Ca2NiPdO6 (R3)

This crystal was derived from MgNiO3 (R-3; itself a constructed crystal) by replacing 50% of the Ni by Pd in an ordered pattern, then replacing Mg by Ca.

We optimised the atoms and lattice with plane-wave HSE06 in VASP, keeping the symmetry. We then ran RPA@r2SCAN (VASP) on the result. For comparison we relaxed it with r2SCAN (VASP).

Computing times, on virtual CPUs of a shared AMD EPYC server
Method | k-points | One run
HSE06 (VASP) | 3×3×3 | 5.8 min on 12 CPUs
r2SCAN (VASP) | 8×8×8 | 3.8 min on 12 CPUs
ωB97X (VASP) | 3×3×3 | 5.2 min on 8 CPUs
RPA@r2SCAN (VASP) | n/a | 80 min on 16 CPUs
One run is the wall time to compute the 10-atom cell from scratch, at fixed geometry with those k-points, plus any analysis of its bands, orbitals and charges, which differs between methods. Semilocal runs correct the energies, forces and stresses of HSE06 (VASP) and ωB97X (VASP) for a coarse k-mesh, and a single run's time leaves them out. The RPA's time for a cell covers about twenty starts of its program, on the primitive cell and several k-meshes, which count as one run.

The properties listed below are for a state with no moment on Ni. The RPA's numerical error is about 5 meV per atom in a crystal with a clear gap and 15 in one without, or at times three times that, so it doesn't resolve smaller differences. Its formation energies count from magnetic elements whose own energies can be 0.1 to 0.2 eV per atom off. The HSE06 k-mesh is coarse, which can put its gap about 0.05 eV off.

Property | HSE06 | r2SCAN | RPA@r2SCAN
Band gap (eV) | 2.74 | 1.29 | n/a
Formation energy (eV/atom) | −1.540 | −1.738 | −1.639
Volume per atom (Å³) | 11.80 | 11.91 | n/a

In HSE06 the gap is nearly direct. ωB97X typically makes a semiconductor's gap 4.2 eV too wide. The hybrid ωB97X in the program VASP disagrees on the band gap, giving 7.80 eV.

At 0 K, the machine-learned potential PET-OMat-S finds no imaginary vibration in a supercell of 80 atoms.

The crystal is trigonal (R3). Its primitive cell in extended XYZ format, in Å:
10
Lattice="2.6125 1.5083 4.9922 -2.6125 1.5083 4.9922 0 -3.0167 4.9922" pbc="T T T"
O -0.597 1.497 6.057
O 0.646 -1.652 8.936
O 1.595 -0.232 6.057
O -1.754 0.266 8.936
O -0.998 -1.265 6.057
O 1.107 1.386 8.936
Ca 0 0 12.937
Ca 0 0 2.004
Pd 0 0 9.918
Ni 0 0 5.043